Relaxed crystal structures

MgSn2O5 (Cmcm), relaxed in HSE06:
{"group": "Cmcm", "cell": {"a": 3.931, "b": 10.304, "c": 10.206}, "sites": [["Mg", "4c", 0, 0.187, 0.25], ["Sn", "8f", 0, 0.1356, 0.5666], ["O", "4c", 0, 0.7756, 0.25], ["O", "8f", 0, 0.0513, 0.1144], ["O", "8f", 0, 0.3058, 0.0638]]}

NaSnO(AsO4) (C2/c), relaxed in HSE06:
{"group": "C2/c", "cell": {"a": 6.923, "b": 8.987, "c": 7.258, "beta": 114.36}, "sites": [["Na", "4e", 0, 0.3283, 0.25], ["Sn", "4a", 0, 0, 0], ["As", "4e", 0, 0.6796, 0.25], ["O", "4e", 0, 0.079, 0.25], ["O", "8f", 0.1046, 0.2136, 0.6228], ["O", "8f", 0.1812, 0.435, 0.9154]]}

CaTi2SnO6 (Pmc21), relaxed in HSE06:
{"group": "Pmc2_1", "cell": {"a": 7.67, "b": 5.512, "c": 5.63}, "sites": [["Ca", "2a", 0, 0.753, 0.02], ["Sn", "2b", 0.5, 0.7833, 1.0468], ["Ti", "4c", 0.2416, 0.746, 0.5], ["O", "2a", 0, 0.8113, 0.4462], ["O", "2b", 0.5, 0.7417, 0.4361], ["O", "4c", 0.2075, 0.4744, 0.2329], ["O", "4c", 0.2617, 0.0294, 0.6736]]}

InGaSnO5 (P2/m), relaxed in HSE06:
{"group": "P2/m", "cell": {"a": 10.901, "b": 3.209, "c": 11.863, "beta": 99.28}, "sites": [["In", "2m", 0.3817, 0, 0.3296], ["In", "2n", 0.3029, 0.5, 0.0763], ["Ga", "2m", 0.4008, 0, 0.8479], ["Ga", "2n", 0.0851, 0.5, 0.2643], ["Sn", "1a", 0, 0, 0], ["Sn", "1c", 0, 0, 0.5], ["Sn", "2n", 0.3102, 0.5, 0.5921], ["O", "2m", 0.0479, 0, 0.3342], ["O", "2m", 0.1849, 0, 0.0275], ["O", "2m", 0.3025, 0, 0.705], ["O", "2m", 0.3104, 0, 0.4847], ["O", "2m", 0.4269, 0, 0.1501], ["O", "2n", 0.0041, 0.5, 0.1152], ["O", "2n", 0.1158, 0.5, 0.5471], ["O", "2n", 0.2537, 0.5, 0.2567], ["O", "2n", 0.3715, 0.5, 0.916], ["O", "2n", 0.4957, 0.5, 0.6365]]}

In2SnO5 (Cmc21), relaxed in HSE06:
{"group": "Cmc2_1", "cell": {"a": 3.977, "b": 10.651, "c": 10.602}, "sites": [["In", "4a", 0, 0.1857, 0.25], ["Sn", "4a", 0, 0.1369, 0.5638], ["In", "4a", 0, 0.1356, 0.9354], ["O", "4a", 0, 0.7715, 0.242], ["O", "4a", 0, 0.0436, 0.1162], ["O", "4a", 0, 0.0529, 0.3916], ["O", "4a", 0, 0.31, 0.0745], ["O", "4a", 0, 0.2959, 0.4357]]}
